Relaxed surfaces of Sc7SbS5 (Cmcm)

Miller indices refer to the conventional cell with roughly a = 3.8 Å, b = 12.1 Å, c = 21.9 Å. A slab's termination, or an adsorbate's site, needn't be the most stable one. Unless it was free, the lattice is the bulk crystal's, which may come from another functional.

A (012) slab (30 S, 6 Sb and 42 Sc atoms), relaxed in r2SCAN+rVV10 with the first 41 atoms held:
78
Lattice="3.7333 0 0 0 32.54 0 0 0 29.8735" pbc="T T F"
Sc 0 2.741 11.813
Sc 1.867 21.552 11.861
Sc 1.867 12.512 12.219
S 1.867 30.063 12.342
S 0 14.239 12.742
Sc 0 24.473 12.755
S 0 0.595 13.093
Sc 0 6.622 13.065
Sc 1.867 16.029 13.099
Sb 1.867 4.363 13.271
Sc 1.867 27.724 13.396
S 1.867 8.286 13.587
S 0 17.665 13.813
Sc 0 30.767 14.004
Sb 0 21.588 14.129
Sc 0 9.922 14.301
Sc 1.867 19.328 14.334
S 1.867 25.356 14.307
Sc 1.867 1.478 14.644
S 1.867 11.712 14.657
S 0 28.427 15.058
Sc 0 13.439 15.181
Sc 0 4.398 15.539
Sc 1.867 23.21 15.587
S 1.867 15.225 15.722
S 1.867 31.495 15.722
Sc 1.867 7.241 15.857
Sc 0 26.052 15.905
Sc 0 17.011 16.263
S 0 2.023 16.386
S 1.867 18.738 16.787
Sc 1.867 28.972 16.8
S 1.867 5.094 17.137
Sc 1.867 11.122 17.11
Sc 0 20.528 17.143
Sb 0 8.862 17.315
Sc 0 32.223 17.44
S 0 12.785 17.631
S 1.867 22.165 17.857
Sc 1.867 2.727 18.048
Sb 1.867 26.087 18.173
Sc 0 27.96 7.554
Sc 1.867 30.681 7.833
S 0 25.514 8.3
S 1.867 28.567 9.099
Sc 1.867 2.168 9.18
Sb 0 32.397 9.235
S 0 3.877 9.408
Sc 0 23.338 9.631
Sc 1.867 26.216 9.979
S 0 20.871 10.181
Sc 1.867 5.359 10.494
S 0 7.269 10.507
Sc 0 29.51 10.582
S 1.867 23.94 11.102
Sc 1.867 8.923 11.246
S 0 10.79 11.512
Sc 1.867 32.421 11.487
Sc 0 18.819 11.587
S 0 26.995 11.693
Sc 1.867 14.572 18.054
S 0 29.81 18.326
Sc 0 23.847 18.47
Sc 0 5.694 18.595
S 0 16.217 18.902
S 1.867 0.365 19.059
Sc 1.867 18.062 19.108
Sc 0 27.684 19.714
S 0 3.444 19.804
S 0 19.728 19.893
Sc 1.867 30.527 19.906
Sc 1.867 21.594 20.217
Sc 0 0.99 20.537
S 0 23.237 21.013
Sc 1.867 25.15 21.003
S 0 26.683 22.136
Sb 0 30.77 22.133
Sc 1.867 28.48 22.292

A (012) slab (50 S, 10 Sb and 70 Sc atoms), relaxed in r2SCAN+rVV10 with the first 41 atoms held:
130
Lattice="3.7333 0 0 0 32.54 0 0 0 37.9625" pbc="T T F"
Sc 1.867 7.241 15.857
Sc 0 26.052 15.905
Sc 0 17.011 16.263
S 0 2.023 16.386
S 1.867 18.738 16.787
Sc 1.867 28.972 16.8
S 1.867 5.094 17.137
Sc 1.867 11.122 17.11
Sc 0 20.528 17.143
Sb 0 8.862 17.315
Sc 0 32.223 17.44
S 0 12.785 17.631
S 1.867 22.165 17.857
Sc 1.867 2.727 18.048
Sb 1.867 26.087 18.173
Sc 1.867 14.421 18.345
Sc 0 23.828 18.379
S 0 29.855 18.351
Sc 0 5.977 18.689
S 0 16.211 18.702
S 1.867 0.387 19.102
Sc 1.867 17.938 19.225
Sc 1.867 8.898 19.584
Sc 0 27.709 19.631
S 0 3.454 19.767
S 0 19.724 19.767
Sc 0 11.74 19.902
Sc 1.867 30.551 19.95
Sc 1.867 21.51 20.308
S 1.867 6.522 20.431
Sc 0 0.931 20.844
S 0 23.237 20.831
S 0 9.593 21.182
Sc 0 15.621 21.154
Sc 1.867 25.027 21.188
Sb 1.867 13.362 21.36
Sc 1.867 4.182 21.485
S 1.867 17.284 21.676
S 0 26.664 21.902
Sc 0 7.226 22.093
Sb 0 30.586 22.218
Sc 0 27.976 7.572
Sc 1.867 30.686 7.845
S 0 25.533 8.316
Sc 1.867 2.178 9.122
S 1.867 28.579 9.124
Sb 0 32.412 9.231
S 0 3.889 9.31
Sc 0 23.354 9.631
Sc 1.867 26.227 10.004
S 0 20.861 10.109
S 0 7.254 10.439
Sc 1.867 5.345 10.462
Sc 0 29.543 10.598
S 1.867 23.944 11.111
Sc 1.867 8.865 11.257
S 0 10.734 11.513
Sc 1.867 32.439 11.478
Sc 0 18.848 11.58
Sc 0 2.803 11.714
S 0 27.013 11.714
Sc 1.867 21.519 11.764
Sc 1.867 12.38 12.359
S 1.867 30.078 12.371
S 0 14.198 12.555
Sc 0 24.503 12.761
Sc 0 6.589 12.966
S 0 0.648 13.068
Sb 1.867 4.346 13.296
Sc 1.867 15.883 13.311
Sc 1.867 27.735 13.424
S 1.867 8.24 13.616
S 0 17.617 13.767
Sc 0 30.808 14.012
Sc 0 9.964 14.098
Sb 0 21.548 14.095
Sc 1.867 19.281 14.324
S 1.867 25.356 14.335
Sc 1.867 1.466 14.657
S 1.867 11.669 14.698
Sc 0 13.414 15.144
S 0 28.441 15.068
Sc 0 4.407 15.553
Sc 1.867 23.181 15.572
S 1.867 31.504 15.724
S 1.867 15.185 15.755
S 1.867 1.811 22.379
Sc 0 18.909 22.427
Sc 1.867 28.329 22.43
Sc 1.867 10.444 22.72
S 1.867 20.718 22.795
S 0 4.87 23.116
Sc 0 22.461 23.326
Sc 0 13.393 23.615
S 1.867 24.289 23.717
Sc 1.867 32.212 23.663
S 1.867 7.95 23.786
Sc 0 2.496 23.964
Sc 1.867 16.292 23.983
Sc 0 26.048 24.395
S 0 11.035 24.482
Sc 1.867 5.422 24.806
S 1.867 27.804 24.84
S 1.867 14.087 25.189
Sc 1.867 20.114 25.253
Sb 0 17.891 25.448
Sc 0 29.51 25.439
Sc 0 8.687 25.507
S 0 21.823 25.929
S 1.867 31.24 25.919
Sc 1.867 23.637 26.098
Sb 1.867 2.589 26.221
Sc 1.867 11.764 26.229
S 0 6.264 26.362
Sc 0 0.36 26.572
Sc 0 14.717 26.652
S 0 25.271 26.978
S 1.867 9.371 27.135
Sc 1.867 27.112 27.179
Sc 0 4.161 27.779
Sc 1.867 6.99 27.948
S 0 12.484 27.925
S 0 28.762 28.033
Sc 1.867 30.65 28.289
Sc 0 9.996 28.619
Sc 1.867 1.658 29.071
S 0 32.284 29.104
S 0 3.186 30.212
Sb 0 7.267 30.182
Sc 1.867 4.978 30.356

A (135) slab (50 S, 10 Sb and 70 Sc atoms), relaxed in r2SCAN+rVV10 with the first 81 atoms held:
130
Lattice="8.2439 0 0 -3.8076 25.7076 0 0 0 30.9731" pbc="T T F"
Sc 0.664 14.7 11.775
S 3.172 15.488 12.009
S 1.368 4.425 12.087
Sc 5.68 16.276 12.243
S -0.096 17.062 12.431
Sc 1.559 23.648 12.377
Sc 6.316 1.353 12.559
Sc -0.484 8.623 12.705
Sc 2.324 18.012 12.67
Sc 7.192 5.051 12.84
Sb 2.385 8.563 12.799
S 4.835 18.605 12.785
Sc -0.977 19.374 12.923
S -0.873 24.105 13.011
S 3.808 1.904 13.168
S 4.681 5.411 13.326
Sc 4.785 10.142 13.413
Sb 1.423 20.953 13.537
Sc -3.384 24.465 13.496
S -1.027 10.911 13.551
Sc 4.291 20.893 13.631
Sc 1.484 11.504 13.666
Sc 1.299 2.456 13.778
S 3.904 12.454 13.905
Sc 2.249 5.867 13.959
Sc -1.872 13.24 14.093
S 2.44 25.091 14.25
S 0.636 14.028 14.327
S 7.076 2.965 14.405
Sc 3.144 14.816 14.561
S 5.612 15.602 14.749
Sc -0.977 22.188 14.696
Sc -0.028 25.6 14.877
Sc 5.224 7.163 15.023
Sc -0.213 16.552 14.989
Sb -0.151 7.103 15.118
S 2.299 17.145 15.104
Sc 4.656 3.591 15.158
Sc 4.731 17.914 15.242
S 4.835 22.645 15.329
S 1.272 0.444 15.487
S 2.145 3.951 15.644
Sc 2.249 8.682 15.732
Sc 2.324 23.005 15.815
S 4.681 9.451 15.87
Sc 1.755 19.433 15.95
Sb -1.113 19.493 15.855
Sc -1.052 10.044 15.984
Sc 7.007 0.996 16.096
S 1.368 10.994 16.224
Sc -0.287 4.408 16.277
Sc 3.835 11.78 16.412
S 6.344 12.568 16.646
S -0.096 23.631 16.568
S 4.54 1.505 16.724
Sc 0.608 13.356 16.88
Sc 4.731 20.729 17.014
S 3.075 14.142 17.068
Sc -2.564 24.14 17.195
Sc 2.688 5.703 17.342
Sc 5.495 15.092 17.307
Sb 5.557 5.643 17.436
S -0.237 15.685 17.422
Sc 2.12 2.131 17.477
Sc 2.195 16.454 17.56
S 2.299 21.185 17.648
S 3.172 24.692 17.805
S 7.852 2.491 17.962
Sc -0.287 7.222 18.05
Sc -0.213 21.545 18.133
S 2.145 7.991 18.188
Sb 4.595 18.033 18.174
Sc 4.656 8.584 18.303
Sc -0.781 17.973 18.268
Sc 0.664 25.243 18.414
S -1.168 9.534 18.542
Sc 5.421 2.948 18.596
Sc 1.299 10.32 18.73
S -2.632 22.171 18.886
S 3.808 11.108 18.964
Sc 6.316 11.896 19.198
S 6.114 7.119 7.535
Sb -0.573 11.698 8.073
Sc 4.854 11.613 8.33
Sc 3.978 7.913 8.58
S 1.471 8.174 8.596
S 4.084 13.941 8.676
Sc 1.691 13.129 8.901
Sc -0.936 8.691 9.117
Sc -1.689 14.473 9.25
S 0.755 15.433 9.176
Sc 6.099 5.409 9.397
Sc 3.243 16.154 9.648
S 5.715 16.978 9.594
S 3.721 5.737 9.812
S 2.426 18.571 9.96
Sc -0.054 17.71 10.061
Sc 2.052 10.048 10.243
S -0.893 20.101 10.307
Sb 4.998 9.927 10.53
Sc 4.875 19.332 10.462
Sc 1.542 6.683 10.728
Sc 1.569 20.811 10.713
S 6.283 3.276 10.826
S -1.018 6.878 11.003
Sc -0.903 11.615 11.036
Sb 3.994 22.475 11.048
S 1.552 12.349 11.262
Sc 4.068 12.986 11.258
Sc -1.455 22.231 11.464
Sc 3.874 3.93 11.611
Sc 4.754 7.293 11.654
S -1.792 13.904 11.655
Sc 2.209 19.225 19.339
Sc 3.117 22.661 19.365
Sc 3.014 13.557 19.457
S 0.552 12.639 19.564
Sc -0.354 14.999 19.827
S 5.48 14.181 19.938
S -0.243 19.753 19.927
S 0.709 23.315 20.143
Sc -2.808 19.907 20.239
Sc 4.994 16.578 20.539
Sb 2.033 16.39 20.746
S 3.284 20.855 21.149
Sc 0.91 21.177 21.567
Sc -0.296 18.01 21.698
S 5.509 18.263 22.344
Sc 2.999 18.689 22.346
S 0.869 19.453 23.417
